W2RuAl3 (R-3m)

W2RuAl3 was built from Ta2CoAl3 (R-3m; itself a constructed crystal) by replacing Ta by W, then replacing Co by Ru.

How was it computed?
Structure relaxed by r2SCAN in the program VASP. Relaxed separately: the machine-learned potential SevenNet-0.

Computing times, on virtual CPUs of a shared AMD EPYC server
Method | k-points | One run
r2SCAN (VASP) | 9×9×9 | not given
r2SCAN (GPAW) | 9×9×9 | 3.2 min on 4 CPUs
OFR2 (VASP) | 9×9×9 | not given
rSCAN (VASP) | 9×9×9 | not given
SevenNet-0 | n/a | under 1 s on 1 CPU
One run is the wall time to compute the 6-atom cell from scratch, at fixed geometry with those k-points, plus any analysis of its bands, orbitals and charges, which differs between methods.

The density of states is a broadened average over interpolated bands, and can be 20% or more from the value at the Fermi level itself.

Where are the atoms?
The crystal is trigonal, R-3m (No. 166, hexagonal axes), with a = 5.061 Å, c = 11.659 Å. Its sites are Al 9d (0, 1/2, 1/2); Ru 3a (0, 0, 0); W 6c (0, 0, 0.3830).

What does the calculation predict?
Property | r2SCAN | SevenNet-0
Volume per atom (Å³) | 14.37 | 14.67
Bulk modulus (GPa) | n/a | 194
Density of states at E_F (states/eV per atom) | 0.47 | n/a

It has no band gap in r2SCAN, and the states at the Fermi level are mainly W d and Ru d.

What is known of its stability?
At 0 K, SevenNet-0 finds no imaginary vibration in a supercell of 48 atoms.